Relaxed structures from a DFT study of CH3OH adsorbed on Al-terminated Al3Ti(110)

They can include metastable forms and reference structures, such as a clean host or a free molecule. Learned potentials proposed many of the starting structures, and made any amorphous part.

A slab (Al66CH4OTi18), relaxed in rev-vdW-DF2 with the first 48 atoms held:
90
Lattice="10.842 0 0 -2.7105 12.9145 0 0 0 25" pbc="T T F"
Al 1.355 2.152 6
Al 4.066 2.152 6
Al 6.776 2.152 6
Al 9.487 2.152 6
Al -1.355 6.457 6
Al 1.355 6.457 6
Al 4.066 6.457 6
Al 6.776 6.457 6
Al -1.355 10.762 6
Al 1.355 10.762 6
Al 4.066 10.762 6
Al 6.776 10.762 6
Al 0 0 7.355
Ti 2.711 0 7.355
Al 5.421 0 7.355
Ti 8.132 0 7.355
Ti 0 4.305 7.355
Al 2.71 4.305 7.355
Ti 5.421 4.305 7.355
Al 8.132 4.305 7.355
Al 0 8.61 7.355
Ti 2.711 8.61 7.355
Al 5.421 8.61 7.355
Ti 8.131 8.61 7.355
Al 1.355 2.152 8.71
Al 4.066 2.152 8.71
Al 6.776 2.152 8.71
Al 9.487 2.152 8.71
Al -1.355 6.457 8.71
Al 1.355 6.457 8.71
Al 4.066 6.457 8.71
Al 6.776 6.457 8.71
Al -1.355 10.762 8.71
Al 1.355 10.762 8.71
Al 4.066 10.762 8.71
Al 6.776 10.762 8.71
Ti 0 0 10.066
Al 2.711 0 10.066
Ti 5.421 0 10.066
Al 8.132 0 10.066
Al 0 4.305 10.066
Ti 2.71 4.305 10.066
Al 5.421 4.305 10.066
Ti 8.132 4.305 10.066
Ti 0 8.61 10.066
Al 2.711 8.61 10.066
Ti 5.421 8.61 10.066
Al 8.131 8.61 10.066
Al 1.354 2.154 11.409
Al 4.063 2.151 11.413
Al 6.774 2.151 11.408
Al 9.484 2.154 11.408
Al -1.354 6.458 11.409
Al 1.356 6.459 11.412
Al 4.065 6.456 11.409
Al 6.778 6.455 11.407
Al -1.36 10.763 11.388
Al 1.355 10.765 11.422
Al 4.066 10.759 11.386
Al 6.774 10.76 11.404
Ti -0.002 4.306 12.786
Ti 5.419 4.299 12.787
Ti 2.714 8.619 12.791
Ti 8.132 8.607 12.776
Ti -0.012 12.908 12.774
Ti 5.418 12.912 12.778
Al 10.831 0.007 12.949
Al 2.703 12.892 12.948
Al 2.708 4.297 12.967
Al 8.129 4.302 12.961
Al 0.005 8.628 12.993
Al 5.426 8.594 12.951
Al 4.089 10.74 14.012
Al -1.379 10.77 14.018
Al 1.351 2.143 14.061
Al 4.059 2.133 14.066
Al 9.483 2.149 14.063
Al 6.772 2.15 14.059
Al -1.356 6.455 14.059
Al 1.357 6.459 14.065
Al 4.062 6.457 14.061
Al 6.775 6.454 14.062
Al 6.776 10.758 14.053
Al 1.369 10.772 14.162
H 0.64 12.197 15.983
O 1.202 11.394 16.104
H 2.936 12.493 16.589
C 2.314 11.685 17.002
H 2.897 10.761 17.076
H 1.914 11.96 17.986

A slab (Al66CH4OTi18), relaxed in rev-vdW-DF2 with the first 48 atoms held:
90
Lattice="10.842 0 0 -2.7105 12.9145 0 0 0 25" pbc="T T F"
Al 1.355 2.152 6
Al 4.066 2.152 6
Al 6.776 2.152 6
Al 9.487 2.152 6
Al -1.355 6.457 6
Al 1.355 6.457 6
Al 4.066 6.457 6
Al 6.776 6.457 6
Al -1.355 10.762 6
Al 1.355 10.762 6
Al 4.066 10.762 6
Al 6.776 10.762 6
Al 0 0 7.355
Ti 2.711 0 7.355
Al 5.421 0 7.355
Ti 8.132 0 7.355
Ti 0 4.305 7.355
Al 2.71 4.305 7.355
Ti 5.421 4.305 7.355
Al 8.132 4.305 7.355
Al 0 8.61 7.355
Ti 2.711 8.61 7.355
Al 5.421 8.61 7.355
Ti 8.131 8.61 7.355
Al 1.355 2.152 8.71
Al 4.066 2.152 8.71
Al 6.776 2.152 8.71
Al 9.487 2.152 8.71
Al -1.355 6.457 8.71
Al 1.355 6.457 8.71
Al 4.066 6.457 8.71
Al 6.776 6.457 8.71
Al -1.355 10.762 8.71
Al 1.355 10.762 8.71
Al 4.066 10.762 8.71
Al 6.776 10.762 8.71
Ti 0 0 10.066
Al 2.711 0 10.066
Ti 5.421 0 10.066
Al 8.132 0 10.066
Al 0 4.305 10.066
Ti 2.71 4.305 10.066
Al 5.421 4.305 10.066
Ti 8.132 4.305 10.066
Ti 0 8.61 10.066
Al 2.711 8.61 10.066
Ti 5.421 8.61 10.066
Al 8.131 8.61 10.066
Al 9.486 2.149 11.423
Al 1.355 2.155 11.386
Al 4.064 2.154 11.404
Al 6.772 2.151 11.388
Al -1.354 6.455 11.412
Al 1.355 6.457 11.41
Al 4.068 6.46 11.407
Al 6.778 6.457 11.408
Al -1.357 10.763 11.408
Al 1.352 10.76 11.408
Al 4.065 10.762 11.41
Al 6.774 10.764 11.411
Ti 2.708 0.002 12.778
Ti 8.12 0.007 12.774
Ti 0.003 4.295 12.791
Ti 5.422 4.307 12.776
Ti 2.71 8.611 12.787
Ti 8.13 8.613 12.786
Al 10.835 0.023 12.949
Al 2.7 12.907 12.949
Al 2.716 4.32 12.95
Al 8.137 4.286 12.993
Al -0.002 8.61 12.962
Al 5.419 8.619 12.966
Al 6.753 2.145 14.018
Al 1.379 2.174 14.011
Al 4.066 2.157 14.053
Al -1.355 6.455 14.064
Al 1.353 6.455 14.063
Al 4.067 6.461 14.061
Al 6.776 6.462 14.059
Al -1.359 10.762 14.059
Al 1.351 10.765 14.062
Al 4.062 10.772 14.062
Al 6.771 10.78 14.064
Al 9.502 2.142 14.164
H 8.752 0.726 15.983
O 9.33 1.517 16.106
H 0.199 0.375 16.574
C 10.441 1.195 16.995
H 0.205 2.104 17.07
H 10.041 0.925 17.98

A slab (Al66CH4OTi18), relaxed in rev-vdW-DF2 with the first 48 atoms held:
90
Lattice="10.842 0 0 -2.7105 12.9145 0 0 0 25" pbc="T T F"
Al 1.355 2.152 6
Al 4.066 2.152 6
Al 6.776 2.152 6
Al 9.487 2.152 6
Al -1.355 6.457 6
Al 1.355 6.457 6
Al 4.066 6.457 6
Al 6.776 6.457 6
Al -1.355 10.762 6
Al 1.355 10.762 6
Al 4.066 10.762 6
Al 6.776 10.762 6
Al 0 0 7.355
Ti 2.711 0 7.355
Al 5.421 0 7.355
Ti 8.132 0 7.355
Ti 0 4.305 7.355
Al 2.71 4.305 7.355
Ti 5.421 4.305 7.355
Al 8.132 4.305 7.355
Al 0 8.61 7.355
Ti 2.711 8.61 7.355
Al 5.421 8.61 7.355
Ti 8.131 8.61 7.355
Al 1.355 2.152 8.71
Al 4.066 2.152 8.71
Al 6.776 2.152 8.71
Al 9.487 2.152 8.71
Al -1.355 6.457 8.71
Al 1.355 6.457 8.71
Al 4.066 6.457 8.71
Al 6.776 6.457 8.71
Al -1.355 10.762 8.71
Al 1.355 10.762 8.71
Al 4.066 10.762 8.71
Al 6.776 10.762 8.71
Ti 0 0 10.066
Al 2.711 0 10.066
Ti 5.421 0 10.066
Al 8.132 0 10.066
Al 0 4.305 10.066
Ti 2.71 4.305 10.066
Al 5.421 4.305 10.066
Ti 8.132 4.305 10.066
Ti 0 8.61 10.066
Al 2.711 8.61 10.066
Ti 5.421 8.61 10.066
Al 8.131 8.61 10.066
Al 1.354 2.152 11.408
Al 4.067 2.151 11.407
Al 6.777 2.153 11.408
Al 9.487 2.155 11.412
Al -1.354 6.457 11.413
Al 1.358 6.456 11.39
Al 4.066 6.457 11.403
Al 6.775 6.458 11.392
Al -1.356 10.759 11.411
Al 1.353 10.761 11.409
Al 4.064 10.763 11.408
Al 6.777 10.762 11.409
Ti 8.132 0.003 12.786
Ti 0.006 4.314 12.785
Ti 5.422 4.303 12.777
Ti 2.709 8.61 12.779
Ti 8.125 8.6 12.783
Ti 0 12.912 12.785
Al 2.719 4.292 12.946
Al 0 0.001 12.964
Al 5.421 -0.001 12.96
Al 8.137 4.323 12.976
Al -0.008 8.583 12.978
Al 5.414 8.62 12.951
Al 1.383 6.439 14.017
Al 6.753 6.471 14.026
Al 1.355 2.156 14.06
Al 4.067 2.152 14.061
Al 6.779 2.152 14.059
Al 9.492 2.16 14.064
Al 4.068 6.456 14.052
Al 9.472 6.453 14.144
Al -1.36 10.757 14.059
Al 1.352 10.762 14.059
Al 4.065 10.763 14.063
Al 6.778 10.758 14.061
O -1.287 6.349 16.176
H -0.499 5.805 16.391
H 8.66 8.131 16.655
H -0.397 8.142 16.843
C -1.314 7.556 16.998
H -1.431 7.27 18.05

A slab (Al66CH4OTi18), relaxed in rev-vdW-DF2 with the first 48 atoms held:
90
Lattice="10.842 0 0 -2.7105 12.9145 0 0 0 25" pbc="T T F"
Al 1.355 2.152 6
Al 4.066 2.152 6
Al 6.776 2.152 6
Al 9.487 2.152 6
Al -1.355 6.457 6
Al 1.355 6.457 6
Al 4.066 6.457 6
Al 6.776 6.457 6
Al -1.355 10.762 6
Al 1.355 10.762 6
Al 4.066 10.762 6
Al 6.776 10.762 6
Al 0 0 7.355
Ti 2.711 0 7.355
Al 5.421 0 7.355
Ti 8.132 0 7.355
Ti 0 4.305 7.355
Al 2.71 4.305 7.355
Ti 5.421 4.305 7.355
Al 8.132 4.305 7.355
Al 0 8.61 7.355
Ti 2.711 8.61 7.355
Al 5.421 8.61 7.355
Ti 8.131 8.61 7.355
Al 1.355 2.152 8.71
Al 4.066 2.152 8.71
Al 6.776 2.152 8.71
Al 9.487 2.152 8.71
Al -1.355 6.457 8.71
Al 1.355 6.457 8.71
Al 4.066 6.457 8.71
Al 6.776 6.457 8.71
Al -1.355 10.762 8.71
Al 1.355 10.762 8.71
Al 4.066 10.762 8.71
Al 6.776 10.762 8.71
Ti 0 0 10.066
Al 2.711 0 10.066
Ti 5.421 0 10.066
Al 8.132 0 10.066
Al 0 4.305 10.066
Ti 2.71 4.305 10.066
Al 5.421 4.305 10.066
Ti 8.132 4.305 10.066
Ti 0 8.61 10.066
Al 2.711 8.61 10.066
Ti 5.421 8.61 10.066
Al 8.131 8.61 10.066
Al 6.777 2.149 11.41
Al 1.357 2.154 11.407
Al 4.067 2.152 11.409
Al 9.486 2.152 11.41
Al 1.356 6.457 11.409
Al 4.065 6.46 11.411
Al 6.775 6.457 11.408
Al 9.485 6.455 11.407
Al -1.356 10.762 11.403
Al 1.353 10.761 11.389
Al 4.064 10.763 11.413
Al 6.778 10.763 11.392
Ti 2.712 0 12.779
Ti 0 4.305 12.786
Ti 5.421 4.306 12.784
Ti 2.704 8.619 12.785
Ti 8.13 8.609 12.776
Ti 5.427 12.905 12.783
Al -0.009 8.596 12.945
Al 0.006 0.011 12.951
Al 2.71 4.308 12.963
Al 8.132 4.303 12.962
Al 5.415 8.629 12.978
Al 2.718 12.888 12.979
Al 1.327 10.743 14.015
Al 6.799 10.777 14.026
Al 6.779 2.148 14.058
Al 9.485 2.147 14.062
Al 1.357 2.153 14.062
Al 4.069 2.154 14.059
Al 1.355 6.462 14.062
Al 4.062 6.465 14.063
Al 6.774 6.456 14.059
Al 9.484 6.457 14.061
Al -1.358 10.761 14.052
Al 4.08 10.759 14.146
O 3.991 10.663 16.179
H 3.21 10.108 16.389
H 4.841 12.47 16.645
H 3.054 12.443 16.815
C 3.983 11.88 16.986
H 4.094 11.608 18.042
